Relaxed structures from a DFT study of these cases:
- RuO4 adsorbed on a full inhibitor layer of methanethiol (bound by MeSH → CH3S* + ½ H2; 6.1 per nm²) on bare Cu(111)
- the reaction RuO4 → RuO3* + O* at a full inhibitor layer of methanethiol (bound by MeSH → CH3S* + ½ H2; 6.1 per nm²) on bare Cu(111)
- the reaction [CH2S]H* + RuO4 → [CH2S]ORuO2(OH)* at a full inhibitor layer of methanethiol (bound by MeSH → CH3S* + ½ H2; 6.1 per nm²) on bare Cu(111)
- RuO4 adsorbed on a full inhibitor layer of methanethiol (bound by MeSH → CH3S* + ½ H2; 6.1 per nm²), less one molecule per cell, on bare Cu(111)
- the reaction RuO4 → RuO3* + O* at a full inhibitor layer of methanethiol (bound by MeSH → CH3S* + ½ H2; 6.1 per nm²), less one molecule per cell, on bare Cu(111)

They can include metastable forms and reference structures, such as a clean host or a free molecule. Learned potentials proposed many of the starting structures, and made any amorphous part.

A slab (C9Cu108H27O4RuS9), relaxed in r2SCAN+rVV10 with the first 54 atoms held:
158
Lattice="13.0813 0 0 -6.5407 11.3288 0 0 0 27.5" pbc="T T F"
Cu 2.907 0 6
Cu 7.267 0 6
Cu 11.628 0 6
Cu 0.727 1.259 6
Cu 5.087 1.259 6
Cu 9.448 1.259 6
Cu -1.454 2.518 6
Cu 2.907 2.518 6
Cu 7.267 2.518 6
Cu 0.727 3.776 6
Cu 5.087 3.776 6
Cu 9.448 3.776 6
Cu -1.454 5.035 6
Cu 2.907 5.035 6
Cu 7.267 5.035 6
Cu -3.634 6.294 6
Cu 0.727 6.294 6
Cu 5.087 6.294 6
Cu -1.454 7.553 6
Cu 2.907 7.553 6
Cu 7.267 7.553 6
Cu -3.634 8.811 6
Cu 0.727 8.811 6
Cu 5.087 8.811 6
Cu -5.814 10.07 6
Cu -1.453 10.07 6
Cu 2.907 10.07 6
Cu 1.454 0 8.055
Cu 5.814 0 8.055
Cu 10.174 0 8.055
Cu -0.727 1.259 8.055
Cu 3.634 1.259 8.055
Cu 7.994 1.259 8.055
Cu 1.454 2.518 8.055
Cu 5.814 2.518 8.055
Cu 10.174 2.518 8.055
Cu -0.727 3.776 8.055
Cu 3.634 3.776 8.055
Cu 7.994 3.776 8.055
Cu -2.907 5.035 8.055
Cu 1.454 5.035 8.055
Cu 5.814 5.035 8.055
Cu -0.727 6.294 8.055
Cu 3.634 6.294 8.055
Cu 7.994 6.294 8.055
Cu -2.907 7.553 8.055
Cu 1.454 7.553 8.055
Cu 5.814 7.553 8.055
Cu -5.087 8.811 8.055
Cu -0.727 8.811 8.055
Cu 3.634 8.811 8.055
Cu -2.907 10.07 8.055
Cu 1.454 10.07 8.055
Cu 5.814 10.07 8.055
Cu 2.17 1.262 10.102
Cu 6.529 1.254 10.128
Cu 10.896 1.257 10.111
Cu -0.004 2.516 10.095
Cu 4.369 2.503 10.082
Cu 8.718 2.504 10.085
Cu 2.178 3.778 10.116
Cu 6.529 3.753 10.114
Cu 10.898 3.773 10.126
Cu -0.004 5.039 10.128
Cu 4.371 5.033 10.105
Cu 8.713 5.03 10.117
Cu -2.191 6.268 10.083
Cu 2.176 6.285 10.091
Cu 6.551 6.288 10.083
Cu -0.014 7.535 10.101
Cu 4.353 7.548 10.137
Cu 8.71 7.547 10.119
Cu -2.205 8.801 10.114
Cu 2.18 8.8 10.139
Cu 6.53 8.814 10.11
Cu -4.365 10.06 10.082
Cu 0.001 10.055 10.085
Cu 4.345 10.054 10.079
Cu -2.179 11.317 10.106
Cu 2.164 11.312 10.123
Cu 6.536 11.313 10.115
Cu 2.912 0.028 12.092
Cu 0.745 1.216 12.138
Cu 9.469 1.193 12.123
Cu 2.926 2.515 12.124
Cu 9.456 3.804 12.136
Cu 2.957 5.031 12.122
Cu 7.245 4.97 12.131
Cu 5.13 6.293 12.144
Cu 9.418 6.328 12.145
Cu -1.487 7.518 12.109
Cu 7.248 7.588 12.148
Cu 0.715 8.757 12.127
Cu -1.488 10.029 12.136
Cu 5.079 11.29 12.111
Cu 7.261 0.017 12.163
Cu 5.05 1.216 12.188
Cu 7.256 2.495 12.163
Cu 11.605 2.49 12.162
Cu 0.782 3.818 12.157
Cu 5.055 3.787 12.161
Cu -1.417 5.038 12.186
Cu 0.704 6.311 12.176
Cu 2.928 7.527 12.199
Cu -3.644 8.804 12.179
Cu 5.118 8.818 12.162
Cu -5.808 10.081 12.175
Cu 2.885 10.068 12.189
S -0.022 2.629 13.869
S 8.765 2.559 13.856
S 6.765 6.247 13.924
S -0.076 10.138 13.876
S 4.808 2.535 14.022
S -2.463 5.917 14.008
S 2.067 6.337 13.973
S 4.192 9.689 14.014
S -4.414 9.954 13.986
H 5.996 11.191 14.711
H 2.739 1.619 14.942
H -0.715 7.377 14.879
H -2.31 8.165 14.929
H 10.912 0.572 14.973
H 2.748 3.405 14.992
C 4.976 10.998 15.04
C 3.343 2.504 15.139
H 4.806 5.369 15.058
C -1.771 7.232 15.091
H 4.875 7.16 15.116
C 5.448 6.237 15.203
H 1.543 8.397 15.163
H 6.854 8.917 15.231
H -2.018 10.673 15.219
H -1.349 3.996 15.338
H 8.105 4.319 15.344
C -5.165 9.064 15.413
C -0.943 10.7 15.392
C -0.632 3.191 15.5
C 8.256 3.248 15.473
C 1.921 7.419 15.456
H -4.674 8.099 15.52
H 5.938 0.382 15.606
O 8.485 0.052 15.713
H 7.332 2.754 15.771
H 2.905 7.532 15.905
H -1.105 2.349 16.005
H 0.226 3.543 16.072
H -1.906 6.893 16.119
H 4.973 10.622 16.064
H 3.735 2.472 16.156
H 9.052 3.037 16.185
H 5.946 6.188 16.17
H 1.247 6.927 16.156
H -0.654 10.032 16.202
H -5.006 9.682 16.295
Ru 2.356 11.235 17.367
O 3.098 9.715 17.605
O 9.992 1.16 17.756
O 7.474 0.033 18.295

A slab (C9Cu108H27S9), relaxed in r2SCAN+rVV10 with the first 54 atoms held:
153
Lattice="13.0813 0 0 -6.5407 11.3288 0 0 0 25" pbc="T T F"
Cu 2.907 0 6
Cu 7.267 0 6
Cu 11.628 0 6
Cu 0.727 1.259 6
Cu 5.087 1.259 6
Cu 9.448 1.259 6
Cu -1.454 2.518 6
Cu 2.907 2.518 6
Cu 7.267 2.518 6
Cu 0.727 3.776 6
Cu 5.087 3.776 6
Cu 9.448 3.776 6
Cu -1.454 5.035 6
Cu 2.907 5.035 6
Cu 7.267 5.035 6
Cu -3.634 6.294 6
Cu 0.727 6.294 6
Cu 5.087 6.294 6
Cu -1.454 7.553 6
Cu 2.907 7.553 6
Cu 7.267 7.553 6
Cu -3.634 8.811 6
Cu 0.727 8.811 6
Cu 5.087 8.811 6
Cu -5.814 10.07 6
Cu -1.453 10.07 6
Cu 2.907 10.07 6
Cu 1.454 0 8.056
Cu 5.814 0 8.056
Cu 10.174 0 8.056
Cu -0.727 1.259 8.056
Cu 3.634 1.259 8.056
Cu 7.994 1.259 8.056
Cu 1.454 2.518 8.056
Cu 5.814 2.518 8.056
Cu 10.174 2.518 8.056
Cu -0.727 3.776 8.056
Cu 3.634 3.776 8.056
Cu 7.994 3.776 8.056
Cu -2.907 5.035 8.056
Cu 1.454 5.035 8.056
Cu 5.814 5.035 8.056
Cu -0.727 6.294 8.056
Cu 3.634 6.294 8.056
Cu 7.994 6.294 8.056
Cu -2.907 7.553 8.056
Cu 1.454 7.553 8.056
Cu 5.814 7.553 8.056
Cu -5.087 8.811 8.056
Cu -0.727 8.811 8.056
Cu 3.634 8.811 8.056
Cu -2.907 10.07 8.056
Cu 1.454 10.07 8.056
Cu 5.814 10.07 8.056
Cu 6.532 1.237 10.106
Cu 2.184 1.257 10.1
Cu 10.878 1.26 10.117
Cu -0.01 2.503 10.084
Cu 4.368 2.516 10.077
Cu 8.722 2.513 10.08
Cu 2.167 3.76 10.109
Cu 6.529 3.774 10.106
Cu 10.885 3.763 10.124
Cu -0.017 5.021 10.127
Cu 4.366 5.036 10.101
Cu 8.714 5.03 10.143
Cu -2.179 6.274 10.089
Cu 2.171 6.28 10.084
Cu 6.55 6.297 10.081
Cu -0.01 7.543 10.118
Cu 4.344 7.546 10.138
Cu 8.717 7.545 10.144
Cu -2.207 8.805 10.108
Cu 2.17 8.8 10.146
Cu 6.518 8.804 10.116
Cu 0.01 10.047 10.078
Cu -4.37 10.06 10.092
Cu 4.342 10.051 10.08
Cu -2.175 11.315 10.088
Cu 2.172 11.316 10.145
Cu 6.531 11.309 10.1
Cu 2.969 0.013 12.101
Cu 0.776 1.201 12.1
Cu 5.089 1.225 12.14
Cu 2.945 2.499 12.149
Cu 7.259 2.506 12.077
Cu 11.618 2.487 12.149
Cu 2.945 4.999 12.092
Cu 7.249 4.984 12.149
Cu 0.681 6.274 12.141
Cu 5.115 6.297 12.139
Cu -1.478 7.599 12.106
Cu -1.425 10.067 12.104
Cu 7.224 10.067 12.15
Cu 5.068 11.317 12.085
Cu 7.231 0.028 12.17
Cu 9.407 1.235 12.182
Cu 0.765 3.763 12.158
Cu 5.085 3.8 12.165
Cu 9.401 3.773 12.189
Cu -1.475 4.986 12.175
Cu -3.631 6.299 12.176
Cu 2.896 7.526 12.184
Cu 7.255 7.581 12.157
Cu -3.636 8.832 12.216
Cu 0.697 8.783 12.192
Cu 5.089 8.817 12.182
Cu 2.904 10.09 12.188
S -0.039 2.585 13.899
S -2.126 6.285 13.943
S 2.044 6.294 13.923
S -4.504 10.119 13.934
S 4.494 2.514 13.968
S 6.718 6.243 13.953
S 0.388 10.107 14.027
S 9.346 2.485 14.061
S 4.075 9.527 14.063
H 5.912 10.983 14.766
H 7.25 1.578 14.899
H 7.233 3.364 14.898
H -1.685 9.171 14.892
H -1.726 10.958 14.912
H 10.86 0.421 15.016
C 7.833 2.476 15.099
H 2.615 3.557 15.095
H 4.802 5.254 15.063
H 4.767 7.043 15.149
C -1.112 10.077 15.093
C 4.884 10.82 15.089
H 2.506 1.773 15.156
C 3.172 2.632 15.245
H -0.276 4.612 15.201
C 5.394 6.154 15.228
H 9.649 4.773 15.287
H 0.366 7.289 15.35
H 7.674 8.308 15.256
C -0.376 3.55 15.421
C -3.119 5.809 15.415
C 1.441 7.139 15.44
H 9.091 6.455 15.487
H 1.954 8.096 15.528
C -4.822 9.198 15.488
H -1.391 3.319 15.745
H -3.864 8.924 15.931
H 8.165 2.477 16.138
H -0.755 10.073 16.124
H 4.868 10.453 16.116
H 3.67 2.635 16.215
H 0.347 3.24 16.175
H 5.888 6.114 16.198
H -5.371 9.855 16.161
H -2.479 5.915 16.291
H 1.673 6.491 16.284

A slab (C9Cu108H27O4RuS9), relaxed in r2SCAN+rVV10 with the first 54 atoms held:
158
Lattice="13.0813 0 0 -6.5407 11.3288 0 0 0 27.5" pbc="T T F"
Cu 2.907 0 6
Cu 7.267 0 6
Cu 11.628 0 6
Cu 0.727 1.259 6
Cu 5.087 1.259 6
Cu 9.448 1.259 6
Cu -1.454 2.518 6
Cu 2.907 2.518 6
Cu 7.267 2.518 6
Cu 0.727 3.776 6
Cu 5.087 3.776 6
Cu 9.448 3.776 6
Cu -1.454 5.035 6
Cu 2.907 5.035 6
Cu 7.267 5.035 6
Cu -3.634 6.294 6
Cu 0.727 6.294 6
Cu 5.087 6.294 6
Cu -1.454 7.553 6
Cu 2.907 7.553 6
Cu 7.267 7.553 6
Cu -3.634 8.811 6
Cu 0.727 8.811 6
Cu 5.087 8.811 6
Cu -5.814 10.07 6
Cu -1.453 10.07 6
Cu 2.907 10.07 6
Cu 1.454 0 8.055
Cu 5.814 0 8.055
Cu 10.174 0 8.055
Cu -0.727 1.259 8.055
Cu 3.634 1.259 8.055
Cu 7.994 1.259 8.055
Cu 1.454 2.518 8.055
Cu 5.814 2.518 8.055
Cu 10.174 2.518 8.055
Cu -0.727 3.776 8.055
Cu 3.634 3.776 8.055
Cu 7.994 3.776 8.055
Cu -2.907 5.035 8.055
Cu 1.454 5.035 8.055
Cu 5.814 5.035 8.055
Cu -0.727 6.294 8.055
Cu 3.634 6.294 8.055
Cu 7.994 6.294 8.055
Cu -2.907 7.553 8.055
Cu 1.454 7.553 8.055
Cu 5.814 7.553 8.055
Cu -5.087 8.811 8.055
Cu -0.727 8.811 8.055
Cu 3.634 8.811 8.055
Cu -2.907 10.07 8.055
Cu 1.454 10.07 8.055
Cu 5.814 10.07 8.055
Cu 2.214 1.222 10.09
Cu 10.889 1.246 10.084
Cu 6.523 1.266 10.115
Cu 0 2.522 10.081
Cu 4.351 2.522 10.072
Cu 8.71 2.525 10.105
Cu 2.159 3.756 10.149
Cu 6.534 3.769 10.104
Cu 10.869 3.762 10.099
Cu -0.006 4.997 10.131
Cu 4.347 5.029 10.131
Cu 8.716 5.036 10.099
Cu -2.175 6.292 10.077
Cu 2.165 6.28 10.082
Cu 6.526 6.29 10.085
Cu -0.006 7.525 10.124
Cu 4.358 7.556 10.13
Cu 8.714 7.557 10.116
Cu -2.18 8.813 10.126
Cu 2.167 8.775 10.11
Cu 6.535 8.803 10.116
Cu 4.354 10.046 10.107
Cu -4.354 10.072 10.113
Cu -0.015 10.058 10.127
Cu 2.171 11.319 10.065
Cu 6.507 11.31 10.07
Cu -2.174 11.295 10.192
Cu 0.743 1.282 11.986
Cu 7.218 0.066 12.121
Cu 5.086 1.293 12.144
Cu 9.446 1.331 12.123
Cu 2.884 2.484 12.115
Cu 11.612 2.542 12.075
Cu -1.461 4.951 12.105
Cu 7.28 5.043 12.093
Cu 0.678 6.209 12.145
Cu -3.631 6.295 12.112
Cu -1.462 7.587 12.147
Cu 7.279 7.602 12.149
Cu 2.876 9.988 12.114
Cu 7.245 10.054 12.1
Cu 7.254 2.542 12.211
Cu 5.106 3.804 12.155
Cu 9.442 3.787 12.218
Cu 2.873 5.016 12.153
Cu 5.037 6.301 12.16
Cu 2.929 7.546 12.157
Cu 0.727 8.708 12.173
Cu -3.669 8.804 12.155
Cu 5.063 8.837 12.243
Cu 5.009 11.303 12.157
Cu 0.706 3.715 12.339
Cu -1.352 10.083 12.342
Cu -3.59 11.324 12.337
O 2.19 11.325 13.214
O 0.987 0.123 13.493
O 11.292 1.456 13.618
S -2.136 6.218 13.828
S 6.509 6.369 13.839
S 4.316 2.564 13.904
S 2.213 6.326 13.934
S 8.232 3.343 14.107
S -3.132 9.83 14.055
S 0.223 9.55 14.167
S 5.243 9.828 14.318
Ru -0.371 0.806 14.64
S 0.676 2.921 14.553
H 8.598 1.109 14.974
H 3.011 10.467 14.976
H 4.884 0.536 15.111
H 4.099 5.303 15.067
H 6.162 1.781 15.234
H -1.493 3.801 15.151
H 9.122 5.522 15.233
C 5.09 1.595 15.26
C 8.837 2.112 15.323
C 3.057 5.475 15.327
C -3.227 6.329 15.288
H -3.715 7.303 15.257
H -0.029 7.436 15.313
H 3.334 8.753 15.303
H -5.229 9.727 15.302
H 9.913 2.209 15.441
C 3.75 9.761 15.35
H 2.561 4.519 15.498
H -1.501 8.444 15.467
C -0.412 8.445 15.461
C -4.224 10.091 15.505
C -0.488 3.871 15.566
H -0.174 4.916 15.574
C 6.308 6.82 15.602
H 5.355 7.328 15.727
H -4.259 11.152 15.745
H 7.118 7.486 15.889
H 4.654 1.952 16.192
H 6.342 5.898 16.181
H 2.968 6.122 16.2
H -2.605 6.237 16.179
O 12.651 0.64 16.342
H 8.33 2.341 16.26
H -3.773 9.539 16.331
H -0.038 8.852 16.402
H 4.067 10.012 16.363
H -0.459 3.444 16.569

A slab (C9Cu108H27O4RuS9), relaxed in r2SCAN+rVV10 with the first 54 atoms held:
158
Lattice="13.0813 0 0 -6.5407 11.3288 0 0 0 27.5" pbc="T T F"
Cu 2.907 0 6
Cu 7.267 0 6
Cu 11.628 0 6
Cu 0.727 1.259 6
Cu 5.087 1.259 6
Cu 9.448 1.259 6
Cu -1.454 2.518 6
Cu 2.907 2.518 6
Cu 7.267 2.518 6
Cu 0.727 3.776 6
Cu 5.087 3.776 6
Cu 9.448 3.776 6
Cu -1.454 5.035 6
Cu 2.907 5.035 6
Cu 7.267 5.035 6
Cu -3.634 6.294 6
Cu 0.727 6.294 6
Cu 5.087 6.294 6
Cu -1.454 7.553 6
Cu 2.907 7.553 6
Cu 7.267 7.553 6
Cu -3.634 8.811 6
Cu 0.727 8.811 6
Cu 5.087 8.811 6
Cu -5.814 10.07 6
Cu -1.453 10.07 6
Cu 2.907 10.07 6
Cu 1.454 0 8.055
Cu 5.814 0 8.055
Cu 10.174 0 8.055
Cu -0.727 1.259 8.055
Cu 3.634 1.259 8.055
Cu 7.994 1.259 8.055
Cu 1.454 2.518 8.055
Cu 5.814 2.518 8.055
Cu 10.174 2.518 8.055
Cu -0.727 3.776 8.055
Cu 3.634 3.776 8.055
Cu 7.994 3.776 8.055
Cu -2.907 5.035 8.055
Cu 1.454 5.035 8.055
Cu 5.814 5.035 8.055
Cu -0.727 6.294 8.055
Cu 3.634 6.294 8.055
Cu 7.994 6.294 8.055
Cu -2.907 7.553 8.055
Cu 1.454 7.553 8.055
Cu 5.814 7.553 8.055
Cu -5.087 8.811 8.055
Cu -0.727 8.811 8.055
Cu 3.634 8.811 8.055
Cu -2.907 10.07 8.055
Cu 1.454 10.07 8.055
Cu 5.814 10.07 8.055
Cu 2.214 1.222 10.084
Cu 10.892 1.246 10.083
Cu 6.526 1.265 10.117
Cu -0.002 2.523 10.079
Cu 4.353 2.521 10.072
Cu 8.709 2.527 10.101
Cu 2.159 3.758 10.144
Cu 6.532 3.768 10.105
Cu 10.868 3.761 10.102
Cu -0.006 4.999 10.133
Cu 4.347 5.028 10.132
Cu 8.716 5.035 10.099
Cu -2.175 6.291 10.076
Cu 2.165 6.28 10.083
Cu 6.523 6.289 10.086
Cu -0.005 7.528 10.126
Cu 4.358 7.557 10.132
Cu 8.712 7.553 10.112
Cu -2.181 8.815 10.127
Cu 2.166 8.776 10.111
Cu 6.534 8.801 10.117
Cu 4.355 10.046 10.109
Cu -4.356 10.072 10.107
Cu -0.019 10.058 10.139
Cu 2.17 11.317 10.063
Cu 6.506 11.308 10.07
Cu -2.171 11.294 10.194
Cu 0.741 1.284 11.978
Cu 7.23 0.066 12.129
Cu 5.094 1.297 12.145
Cu 9.447 1.334 12.105
Cu 2.883 2.485 12.105
Cu 11.611 2.539 12.081
Cu -1.461 4.948 12.107
Cu 7.283 5.038 12.091
Cu 0.676 6.214 12.148
Cu -3.631 6.293 12.114
Cu -1.464 7.591 12.139
Cu -3.682 8.799 12.139
Cu 2.877 9.989 12.115
Cu 7.247 10.053 12.097
Cu 7.256 2.544 12.214
Cu 5.106 3.805 12.161
Cu 9.443 3.785 12.222
Cu 2.871 5.016 12.15
Cu 5.033 6.304 12.161
Cu 2.927 7.551 12.159
Cu 7.274 7.595 12.151
Cu 0.723 8.715 12.182
Cu 5.066 8.84 12.248
Cu 5.012 11.302 12.164
Cu 0.707 3.717 12.332
Cu -3.582 11.322 12.32
Cu -1.341 10.097 12.386
O 8.754 0.008 13.212
O 1.049 0.126 13.476
O 11.359 1.439 13.628
S -2.125 6.226 13.824
S 6.512 6.345 13.835
S 4.306 2.553 13.902
S 2.225 6.321 13.933
S -3.083 9.804 14.028
S 8.236 3.328 14.115
S 0.291 9.55 14.197
S 5.302 9.817 14.322
Ru -0.29 0.811 14.646
S 0.71 2.933 14.552
H 3.096 10.545 14.977
H 5.11 0.566 15.063
H 8.289 1.124 15.128
H -1.492 3.735 15.141
H 4.116 5.304 15.06
H 9.884 1.89 15.182
H 9.142 5.53 15.242
C 5.09 1.633 15.285
C 8.818 2.058 15.305
C 3.08 5.49 15.33
C -3.2 6.332 15.296
H -3.678 7.311 15.278
H 0.019 7.436 15.334
H 3.341 8.816 15.292
C 3.802 9.804 15.348
H 6.103 2.016 15.394
H -1.463 8.434 15.447
H -5.065 9.859 15.434
H 2.576 4.543 15.524
H -0.215 4.907 15.548
C -0.375 8.443 15.472
C -4.053 10.25 15.517
H 2.456 0.003 15.626
C -0.489 3.852 15.554
C 6.341 6.777 15.605
H 5.442 7.376 15.733
H 7.213 7.353 15.909
H 4.5 1.836 16.178
H 6.282 5.846 16.167
H -2.571 6.227 16.18
H 3.008 6.154 16.192
O 12.71 0.634 16.345
H 8.598 2.457 16.296
H -0.031 8.849 16.425
H -3.535 9.803 16.367
H 4.124 10.034 16.364
H -0.442 3.437 16.561

A slab (C9Cu108H27O4RuS9, net moment 1 μB), relaxed in r2SCAN+rVV10 with the first 54 atoms held:
158
Lattice="13.0813 0 0 -6.5407 11.3288 0 0 0 27.5" pbc="T T F"
Cu 2.907 0 6
Cu 7.267 0 6
Cu 11.628 0 6
Cu 0.727 1.259 6
Cu 5.087 1.259 6
Cu 9.448 1.259 6
Cu -1.454 2.518 6
Cu 2.907 2.518 6
Cu 7.267 2.518 6
Cu 0.727 3.776 6
Cu 5.087 3.776 6
Cu 9.448 3.776 6
Cu -1.454 5.035 6
Cu 2.907 5.035 6
Cu 7.267 5.035 6
Cu -3.634 6.294 6
Cu 0.727 6.294 6
Cu 5.087 6.294 6
Cu -1.454 7.553 6
Cu 2.907 7.553 6
Cu 7.267 7.553 6
Cu -3.634 8.811 6
Cu 0.727 8.811 6
Cu 5.087 8.811 6
Cu -5.814 10.07 6
Cu -1.453 10.07 6
Cu 2.907 10.07 6
Cu 1.454 0 8.055
Cu 5.814 0 8.055
Cu 10.174 0 8.055
Cu -0.727 1.259 8.055
Cu 3.634 1.259 8.055
Cu 7.994 1.259 8.055
Cu 1.454 2.518 8.055
Cu 5.814 2.518 8.055
Cu 10.174 2.518 8.055
Cu -0.727 3.776 8.055
Cu 3.634 3.776 8.055
Cu 7.994 3.776 8.055
Cu -2.907 5.035 8.055
Cu 1.454 5.035 8.055
Cu 5.814 5.035 8.055
Cu -0.727 6.294 8.055
Cu 3.634 6.294 8.055
Cu 7.994 6.294 8.055
Cu -2.907 7.553 8.055
Cu 1.454 7.553 8.055
Cu 5.814 7.553 8.055
Cu -5.087 8.811 8.055
Cu -0.727 8.811 8.055
Cu 3.634 8.811 8.055
Cu -2.907 10.07 8.055
Cu 1.454 10.07 8.055
Cu 5.814 10.07 8.055
Cu 2.213 1.222 10.091
Cu 10.889 1.248 10.084
Cu 6.524 1.266 10.114
Cu 0 2.52 10.084
Cu 4.351 2.522 10.072
Cu 8.71 2.525 10.105
Cu 2.159 3.756 10.149
Cu 6.533 3.768 10.105
Cu 10.87 3.762 10.1
Cu -0.005 4.997 10.132
Cu 4.347 5.028 10.131
Cu 8.716 5.036 10.099
Cu -2.175 6.292 10.077
Cu 2.166 6.28 10.082
Cu 6.525 6.289 10.085
Cu -0.005 7.526 10.124
Cu 4.358 7.556 10.129
Cu 8.714 7.557 10.115
Cu -2.18 8.813 10.127
Cu 2.167 8.775 10.109
Cu 6.535 8.803 10.117
Cu 4.355 10.045 10.107
Cu -4.353 10.072 10.112
Cu -0.015 10.058 10.128
Cu 2.172 11.32 10.066
Cu 6.507 11.31 10.07
Cu -2.174 11.294 10.192
Cu 0.743 1.279 11.99
Cu 7.22 0.066 12.121
Cu 5.088 1.292 12.143
Cu 9.446 1.333 12.125
Cu -1.469 2.543 12.081
Cu 2.885 2.483 12.115
Cu -1.461 4.953 12.104
Cu 7.279 5.042 12.093
Cu 0.68 6.211 12.146
Cu -3.634 6.296 12.111
Cu -1.461 7.588 12.147
Cu 7.277 7.599 12.15
Cu 2.877 9.989 12.115
Cu 7.246 10.051 12.097
Cu 5.009 11.302 12.148
Cu 7.254 2.541 12.211
Cu 5.105 3.803 12.158
Cu 9.442 3.788 12.216
Cu 2.872 5.016 12.152
Cu 5.034 6.301 12.159
Cu 2.93 7.549 12.155
Cu 0.727 8.71 12.174
Cu -3.67 8.802 12.154
Cu 5.065 8.839 12.247
Cu 0.704 3.715 12.332
Cu -1.352 10.084 12.344
Cu -3.587 11.32 12.342
O 2.19 11.323 13.214
O 1.007 0.111 13.491
O 11.274 1.439 13.609
S -2.14 6.218 13.824
S 6.504 6.363 13.837
S 4.315 2.554 13.905
S 2.22 6.33 13.933
S 8.234 3.345 14.105
S -3.124 9.818 14.059
S 0.227 9.548 14.17
S 5.26 9.82 14.337
S 0.679 2.934 14.529
Ru -0.375 0.779 14.617
H 8.61 1.117 14.982
H 3.027 10.472 14.98
H 4.888 0.522 15.104
H 4.1 5.298 15.066
H 6.168 1.764 15.221
H -1.483 3.81 15.16
H 9.132 5.517 15.243
C 5.095 1.582 15.253
C 8.851 2.122 15.323
C 3.058 5.471 15.324
C -3.214 6.322 15.297
H -3.698 7.298 15.276
H -0.023 7.428 15.308
H 3.336 8.755 15.298
H -5.218 9.723 15.31
H 9.928 2.22 15.432
C 3.758 9.759 15.357
H 2.558 4.517 15.488
H -1.493 8.439 15.471
C -0.404 8.438 15.461
C -4.215 10.094 15.507
C -0.472 3.88 15.56
H -0.159 4.925 15.566
C 6.327 6.8 15.606
H 5.38 7.315 15.749
H -4.255 11.159 15.733
H 7.148 7.454 15.889
H 4.667 1.937 16.19
H 6.361 5.872 16.177
H 2.968 6.115 16.199
H -2.584 6.222 16.181
O 12.658 0.712 16.327
H 8.35 2.355 16.263
H -3.759 9.556 16.34
H -0.027 8.84 16.403
H 4.064 10.001 16.375
H -0.427 3.453 16.562
